Relaxed point defects in DyK5O4 (Pmmn)

Each is one defect in a periodic cell, named by the atoms that it adds and removes. Nearby atoms may have rearranged, and its site needn't be the most stable one. Unless it was free, the lattice is the bulk crystal's, which may come from another functional.

K in place of one O atom (Dy6K31O23, charge +3), relaxed in r2SCAN:
60
Lattice="0 8.2714 -6.2483 8.5323 0 -6.2483 -8.5323 -8.2714 -6.2483" pbc="T T T"
K -0.509 -0.221 -17.114
O -2.178 -0.28 -14.998
K -4.822 -0.25 -14.261
K 0.445 -4.409 -14.215
K 3.685 3.99 -14.157
K 0.486 0.084 -14.083
Dy -2.13 -2.162 -13.912
Dy 6.389 6.076 -13.836
O -0.261 -2.179 -12.836
O -3.939 -2.191 -12.726
O 4.561 6.109 -12.734
O 3.659 2.184 -12.362
O 0.341 -6.289 -12.244
O -0.082 2.143 -12.189
K 2.104 -2.042 -11.581
K -6.487 -2.2 -11.53
Dy 1.88 2.115 -11.171
K -3.679 -4.314 -11.079
K -0.491 -4.028 -10.962
K -0.48 -0.415 -10.908
K 4.681 0.239 -10.932
K 4.635 4.237 -10.864
K -0.428 4.654 -10.833
K -3.861 -1.147 -10.412
K -2.12 2.126 -10.295
O 2.214 -4.452 -10.188
O 2.05 0.226 -10.152
O -6.322 0.261 -10.108
O -6.293 -4.375 -10.032
O 2.01 3.907 -10.021
O -2.21 -3.606 -8.893
O 6.268 -0.5 -8.885
O -2.125 0.007 -8.774
O -2.141 4.212 -8.736
O 6.352 4.26 -8.74
K -4.797 -3.83 -8.012
K -1.987 -6.097 -7.854
K 0.539 -4.111 -7.856
K 3.657 -0.069 -7.939
K -4.824 0.314 -7.876
K 0.562 0.316 -7.889
K 3.701 3.908 -7.919
K 0.523 3.975 -7.819
Dy -2.071 -1.853 -7.643
K 6.291 1.898 -7.501
K -2.19 2.132 -7.002
O -0.237 -1.936 -6.565
O -3.907 -1.841 -6.511
O -0.331 6.188 -6.457
O 3.854 1.91 -6.16
O 0.249 2.102 -5.941
K 2.179 -2.008 -5.18
Dy -6.417 -6.257 -4.959
Dy 2.114 2.034 -4.88
K 4.802 -0.153 -4.744
K -0.532 -0.1 -4.656
K -0.565 4.265 -4.61
K -3.76 -2.874 -4.172
O 2.105 0.226 -3.718
K 0.403 0.032 -1.679

K in place of one O atom (Dy6K31O23, charge +2, atomic moments summing to 0.4 μB), relaxed in r2SCAN:
60
Lattice="0 8.2714 -6.2483 8.5323 0 -6.2483 -8.5323 -8.2714 -6.2483" pbc="T T T"
K -0.522 -0.186 -17.15
O -2.156 -0.286 -15.022
K 0.493 -4.382 -14.194
K -4.786 -0.095 -14.208
K 0.458 0.111 -14.11
K 3.657 4.007 -14.11
K -2.087 2.142 -13.959
Dy -2.132 -2.155 -13.93
Dy 6.386 6.102 -13.871
O -3.953 -2.185 -12.766
O -0.283 -2.163 -12.82
O 4.572 6.13 -12.735
O 0.355 -6.268 -12.278
O 3.738 2.15 -12.327
O -0.015 2.12 -12.173
K 2.08 -2.053 -11.553
K -6.488 -2.162 -11.505
Dy 1.935 2.1 -11.161
K -3.718 -4.22 -11.035
K -0.537 -4.05 -10.968
K -0.465 -0.408 -10.906
K 4.696 0.101 -10.913
K 4.675 4.249 -10.864
K -0.422 4.622 -10.862
K -3.88 -0.807 -10.62
K -2.097 2.109 -10.297
O -6.33 -4.373 -10.066
O 2.111 -4.41 -10.088
O 2.059 0.225 -10.118
O -6.393 0.258 -10.06
O 2.032 3.91 -10.031
O -2.178 -3.668 -8.857
O 6.316 -0.409 -8.832
O -2.131 -0.017 -8.779
O -2.146 4.229 -8.755
O 6.373 4.269 -8.766
K -4.788 -3.938 -8
K 0.47 -4.152 -7.877
K 3.69 -0.024 -7.928
K -4.843 0.272 -7.865
K 0.546 0.263 -7.889
K 3.719 3.924 -7.92
K 0.524 3.98 -7.836
Dy -2.107 -1.883 -7.659
K 6.345 1.94 -7.463
K -2.191 2.121 -7.019
O -0.279 -1.939 -6.553
O -3.935 -1.873 -6.518
O -0.336 6.17 -6.479
O 3.888 1.948 -6.145
O 0.268 2.084 -5.982
K 2.179 -2.016 -5.185
Dy -6.426 -6.224 -4.899
Dy 2.125 2.035 -4.898
K 4.794 -0.147 -4.72
K -0.526 -0.095 -4.638
K -0.53 4.256 -4.618
K -3.844 -3.288 -4.374
O 2.128 0.216 -3.753
K 0.484 0.042 -1.651

K in place of one Dy atom (Dy5K31O24, charge -2), relaxed in r2SCAN:
60
Lattice="0 8.2714 -6.2483 8.5323 0 -6.2483 -8.5323 -8.2714 -6.2483" pbc="T T T"
K -0.347 -0.076 -17.123
O -2.121 -0.293 -15.038
K 0.531 0.024 -14.099
K -4.735 0.169 -14.084
K 3.762 4.055 -14.085
K 0.499 -4.28 -14.041
Dy -2.15 -2.075 -13.86
K -1.952 2.08 -13.801
Dy 6.413 6.189 -13.845
O -3.979 -2.099 -12.727
O -0.367 -2.068 -12.662
O 4.613 6.221 -12.652
O -0.156 -6.217 -12.422
O -4.091 2.073 -12.418
O 0.387 2.079 -12.34
O 4.006 2.078 -12.239
K -6.358 -2.212 -11.368
K 2.098 -1.934 -11.4
Dy 2.15 2.112 -11.141
K -3.668 -4.075 -10.925
K -0.373 -4.08 -10.865
K -3.874 -0.064 -10.871
K 4.751 -0.146 -10.871
K -0.624 -0.043 -10.924
K -0.65 4.176 -10.943
K 4.792 4.281 -10.885
O -6.385 -4.491 -9.965
O 2.106 0.333 -9.974
O 2.103 3.945 -10.024
O 2.163 -3.896 -9.816
O -6.373 -0.219 -9.824
O -2.112 -3.812 -8.789
O 6.36 -0.307 -8.785
O 6.364 4.404 -8.79
O -2.1 -0.196 -8.696
O -2.111 4.355 -8.7
K 0.536 -4.153 -7.856
K 3.707 0.019 -7.873
K 0.503 0.11 -7.868
K 0.496 4 -7.882
K 3.711 4.057 -7.888
K -4.729 -4.261 -7.828
K -4.772 0.085 -7.841
Dy -2.121 -2.041 -7.599
K 6.234 2.058 -7.528
K -2.159 2.072 -7.335
O -0.29 6.168 -6.475
O -3.912 -2.053 -6.423
O -0.321 -2.042 -6.399
O 3.846 2.055 -6.141
O 0.251 2.069 -6.024
K 2.13 -2.063 -5.122
Dy 2.098 2.02 -4.899
K -6.389 -6.196 -4.83
K 4.888 -0.028 -4.678
K -3.885 -4.077 -4.613
K -0.53 -0.128 -4.602
K -0.471 4.298 -4.585
O 2.136 0.199 -3.772
K 0.502 0.148 -1.564

Dy in place of one K atom (Dy7K29O24, charge +2), relaxed in r2SCAN:
60
Lattice="0 8.2714 -6.2483 8.5323 0 -6.2483 -8.5323 -8.2714 -6.2483" pbc="T T T"
K -0.493 -0.055 -17.119
O -2.005 -0.252 -14.862
K 0.549 -4.335 -14.214
K -4.678 0.009 -14.051
K 0.565 0.274 -14.123
K 3.728 4.076 -14.125
Dy 6.409 6.187 -13.785
Dy -1.864 -2.045 -13.744
K -2.147 2.093 -13.578
O 0.194 -2.039 -12.584
O 4.557 6.167 -12.641
O -3.611 -2.035 -12.536
O 0.319 -6.127 -12.288
O 3.906 2.088 -12.291
O 0.343 2.151 -12.266
Dy 2.111 -2.056 -11.489
K -6.401 -1.994 -11.279
Dy 2.139 1.954 -11.124
K -3.815 -4.061 -10.867
K -0.726 -4.031 -10.9
K -0.711 -0.022 -10.886
K 4.953 -0.046 -10.921
K -3.845 -0.043 -10.814
K 4.825 4.193 -10.814
K -0.412 4.241 -10.718
O 2.099 -3.874 -10.297
O 2.097 -0.205 -10.349
O -6.428 -4.408 -10.139
O -6.422 0.509 -10.001
O 2.207 3.691 -9.898
O -2.252 -3.85 -8.653
O 6.367 -0.275 -8.693
O -2.144 4.359 -8.669
O -2.24 -0.312 -8.642
O 6.504 4.457 -8.641
K -4.88 -4.386 -7.96
K 3.717 0.047 -7.88
K -4.846 0.245 -7.89
K 0.389 -4.091 -7.813
K 0.402 -0.098 -7.824
K 0.583 3.97 -7.751
K 3.862 4.111 -7.772
Dy -2.44 -2.086 -7.501
K 6.397 2.046 -7.383
K -2.127 2.059 -7.332
O -4.514 -2.063 -6.374
O -0.273 6.211 -6.402
O -0.689 -2.117 -6.302
O 0.316 1.904 -6.079
O 3.971 2.024 -6.091
O -4.611 -6.17 -6.044
K 2.204 -2.158 -4.966
Dy -6.416 -5.99 -4.924
Dy 2.15 1.982 -4.939
K -3.564 -4.032 -4.671
K -0.528 4.187 -4.67
K 4.854 -0.119 -4.594
K -0.433 -0.18 -4.507
O 2.217 0.198 -3.716
K 0.558 0.119 -1.557

Dy in place of one K atom (Dy7K29O24, charge +1, atomic moments summing to 0.5 μB), loosely relaxed in r2SCAN:
60
Lattice="0 8.2714 -6.2483 8.5323 0 -6.2483 -8.5323 -8.2714 -6.2483" pbc="T T T"
K -0.498 -0.071 -17.115
O -2.013 -0.263 -14.858
K 0.554 -4.33 -14.197
K -4.683 -0.001 -14.058
K 0.563 0.279 -14.136
K 3.732 4.112 -14.115
Dy 6.436 6.197 -13.781
Dy -1.871 -2.048 -13.729
K -2.142 2.091 -13.569
O 0.173 -2.036 -12.58
O 4.629 6.183 -12.589
O -3.638 -2.048 -12.547
O 0.3 -6.144 -12.293
O 3.939 2.103 -12.285
O 0.356 2.157 -12.285
Dy 2.104 -2.053 -11.487
K -6.392 -2.013 -11.278
Dy 2.153 1.979 -11.142
K -3.814 -4.064 -10.857
K -0.713 -4.036 -10.867
K 4.956 -0.054 -10.912
K -0.697 -0.006 -10.862
K -3.839 -0.049 -10.816
K 4.84 4.195 -10.801
K -0.424 4.233 -10.728
O 2.105 -3.907 -10.353
O 2.115 -0.175 -10.39
O -6.433 -4.418 -10.13
O -6.43 0.463 -10.028
O 2.214 3.717 -9.906
O 6.391 -0.254 -8.677
O -2.132 4.376 -8.666
O -2.281 -3.86 -8.645
O -2.265 -0.314 -8.638
O 6.518 4.458 -8.635
K -4.893 -4.384 -7.948
K 3.719 0.023 -7.881
K -4.86 0.265 -7.893
K 0.383 -4.061 -7.814
K 0.385 -0.109 -7.818
K 0.581 3.96 -7.77
K 3.861 4.101 -7.782
Dy -2.468 -2.089 -7.498
K 6.393 2.053 -7.376
K -2.128 2.065 -7.35
O -4.525 -2.062 -6.376
O -0.242 6.207 -6.405
O -0.742 -2.111 -6.274
O -4.632 -6.199 -6.074
O 0.313 1.913 -6.072
O 3.969 2.027 -6.091
K 2.215 -2.15 -4.991
Dy -6.425 -6.02 -4.94
Dy 2.147 1.982 -4.941
K -3.577 -4.051 -4.659
K -0.523 4.187 -4.67
K 4.86 -0.095 -4.583
K -0.44 -0.179 -4.506
O 2.217 0.201 -3.718
K 0.574 0.117 -1.56

One interstitial K atom (Dy12K61O48, charge +1), relaxed in r2SCAN:
121
Lattice="-8.5323 -8.2714 6.2483 8.5323 -8.2714 6.2483 -8.5323 8.2714 12.4966" pbc="T T T"
K -0.541 -0.192 1.576
O -2.099 -3.945 3.782
O -2.101 -0.274 3.788
K 2.136 -2.094 4.089
K 0.41 -4.611 4.575
K 3.889 -4.595 4.572
K -4.746 -4.265 4.669
Dy -2.011 -2.111 4.888
K -2.179 -6.291 5.173
K 6.463 -6.285 5.178
K -2.184 2.1 5.154
O -0.043 -2.107 5.828
O -3.793 -2.133 6.118
O -4.562 2.03 6.431
O -4.591 -6.278 6.456
O 0.305 -6.314 6.514
O 3.974 -6.305 6.502
K -6.397 -2.133 7.416
K 2.141 -2.088 7.483
Dy -6.393 -6.314 7.62
Dy 2.142 -6.285 7.654
K -3.691 -8.439 7.838
K -0.484 -4.044 7.821
K -0.474 -0.132 7.802
K -0.478 -8.485 7.912
K 4.784 -8.456 7.912
K -3.742 -4.109 7.901
K -3.726 -0.135 7.88
O 2.14 -4.431 8.73
O -6.392 0.191 8.709
O -6.37 3.854 8.702
O -6.387 -8.188 8.754
O 2.154 -8.108 8.784
O -6.393 -4.496 8.759
O -2.112 -12.214 10.036
O -2.13 -8.541 10.04
O -2.11 -3.896 10.001
O -2.082 -0.243 9.985
K -8.133 -7.859 10.811
K -4.639 -7.875 10.819
K -8.002 3.98 10.82
K -4.744 3.998 10.829
K 0.513 -12.528 10.925
K 0.51 -8.236 10.925
K 3.789 -8.249 10.924
K 3.744 -4.269 10.879
K -8.016 -4.172 10.907
K -4.782 -4.173 10.914
K 0.542 -4.247 10.878
K -8.017 0.128 10.87
K -4.766 0.148 10.87
Dy -2.22 -10.379 11.137
Dy -10.677 -2.066 11.126
Dy -2.113 -2.06 11.124
K -2.055 -6.164 11.395
O -4.195 -10.378 12.068
O -8.797 6.186 12.234
O -0.302 -2.081 12.286
O -8.854 -2.021 12.294
O -3.937 -2.015 12.289
O -0.45 -10.387 12.379
O 0.329 -14.545 12.718
O 0.331 -6.224 12.674
O -8.221 -6.133 12.72
O -4.551 -6.142 12.719
O -8.187 2.102 12.699
O -4.572 2.11 12.701
K 2.147 -2.097 13.6
K -6.384 -2.002 13.644
Dy 2.15 -6.243 13.829
Dy -6.384 -6.156 13.864
Dy -6.379 2.146 13.861
K -0.514 -12.376 14.148
K -3.768 -12.309 14.069
K -3.772 -8.408 14.052
K -0.527 -8.381 14.126
K -12.26 -4.051 14.087
K -9.028 -3.967 14.132
K -3.727 -3.971 14.12
K -0.496 -4.044 14.092
K -12.25 -0.146 14.094
K -9.026 -0.06 14.112
K -3.73 -0.06 14.108
K -0.501 -0.145 14.1
K -9.072 4.273 14.066
O -6.389 -8.002 14.963
O -6.372 -4.328 14.982
O -6.373 0.344 15.015
O -6.382 4.016 15.002
O -2.171 -8.52 16.234
O -2.15 -12.173 16.25
O -10.65 -3.925 16.254
O -2.107 -3.921 16.25
O -10.621 -0.262 16.263
O -2.135 -0.256 16.261
K -7.994 -8.172 17.124
K -4.788 -8.158 17.123
K -7.992 -4.304 17.129
K -4.753 -4.274 17.133
K -13.286 0.078 17.08
K -7.983 0.027 17.158
K -4.763 0.013 17.16
Dy -10.618 -2.102 17.372
Dy -2.109 -2.096 17.371
K -10.633 -6.221 17.616
K -2.131 -6.222 17.61
O -3.96 -10.356 18.528
O -12.439 -2.086 18.518
O -8.812 -2.135 18.557
O -3.895 -2.125 18.581
O -8.195 -6.237 18.956
O -4.558 -6.223 18.95
K -14.895 -2.09 19.553
K -6.366 -2.134 19.882
Dy -6.374 -6.237 20.113
K -12.206 -4.006 20.327
K -9.007 -4.085 20.383
K -3.739 -4.083 20.39
O -6.369 -8.075 21.212
O -6.38 -4.426 21.277
K -8.001 -8.158 23.321
